Relaxed point defects in AlTaO4 (Pbcn)

Each is one defect in a periodic cell, named by the atoms that it adds and removes. Nearby atoms may have rearranged, and its site needn't be the most stable one. Unless it was free, the lattice is the bulk crystal's, which may come from another functional.

One interstitial He atom (Al16HeO64Ta16), relaxed in r2SCAN with the lattice free:
97
Lattice="-0.0035 0 9.5286 8.9569 0 4.761 -0.0018 11.2939 4.7643" pbc="T T T"
Al 0.05 0.751 1.177
O 1.071 0.656 2.74
O 1.253 3.557 2.76
Ta 2.255 1.921 3.564
Al 2.255 4.934 3.564
Ta 0.013 7.561 3.566
O 3.438 0.656 4.387
O 3.256 3.557 4.368
O 1.022 2.132 5.135
O 5.45 2.156 5.093
O 1.208 5.019 5.121
O 1.241 7.775 5.141
O 1.066 10.658 5.115
Al 0.02 0.746 5.937
He 6.733 0.801 5.944
Ta 0.022 3.77 5.948
Ta 4.496 3.763 5.935
Al 2.256 6.395 5.948
Ta 2.254 9.404 5.947
Al 4.459 0.751 5.951
O 3.268 7.772 6.749
O 3.469 2.136 6.751
O 8.016 2.156 6.796
O 3.292 5.012 6.769
O 7.776 5.018 6.768
O 3.449 10.654 6.773
O 1.069 0.664 7.489
O 1.235 3.547 7.524
O 5.725 3.541 7.515
O 1.21 6.309 7.505
O 5.688 6.307 7.501
O 1.034 9.182 7.525
O 5.504 9.188 7.522
O 5.491 0.688 7.554
Ta 2.253 1.91 8.328
Al 2.253 4.926 8.328
Al 6.73 4.928 8.323
Ta 0.015 7.556 8.333
Ta 4.49 7.556 8.323
Al 0.018 10.564 8.324
Al 4.487 10.564 8.332
Ta 6.727 1.924 8.361
O 7.929 0.653 9.142
O 3.271 3.547 9.132
O 7.737 3.554 9.142
O 7.774 6.309 9.149
O 3.472 9.182 9.131
O 7.959 9.196 9.125
O 3.437 0.664 9.167
O 3.296 6.31 9.151
O 1.037 2.136 9.905
O 5.508 2.128 9.922
O 1.214 5.012 9.887
O 5.686 5.011 9.882
O 1.237 7.772 9.907
O 5.72 7.765 9.904
O 5.508 10.623 9.894
O 1.057 10.654 9.883
Al 4.486 0.746 10.719
Ta 0.01 3.763 10.721
Ta 4.483 3.77 10.708
Al 2.249 6.395 10.708
Al 6.731 6.385 10.709
Ta 2.251 9.404 10.709
Ta 6.731 9.383 10.709
O 3.483 2.132 11.521
O 7.955 2.128 11.495
O 3.298 5.019 11.535
O 7.776 5.011 11.535
O 3.264 7.775 11.515
O 7.742 7.765 11.513
O 7.955 10.623 11.523
O 3.44 10.658 11.541
O 5.534 0.653 12.275
O 5.726 3.554 12.275
O 1.208 6.314 12.269
O 5.688 6.309 12.268
O 1.025 9.191 12.284
O 5.503 9.196 12.292
Ta 6.736 1.924 13.057
Al 6.733 4.928 13.094
Ta 4.493 7.561 13.09
Al 0.018 10.574 13.083
Al 4.485 10.574 13.101
O 7.971 0.688 13.863
O 7.737 3.541 13.902
O 3.294 6.314 13.916
O 7.774 6.307 13.916
O 3.477 9.191 13.9
O 7.958 9.188 13.895
O 5.686 5.018 14.649
O 5.719 7.775 14.666
O 5.528 10.658 14.66
Al 6.729 6.398 15.473
Ta 6.729 9.408 15.473
O 7.74 7.775 16.279
O 7.931 10.658 16.286
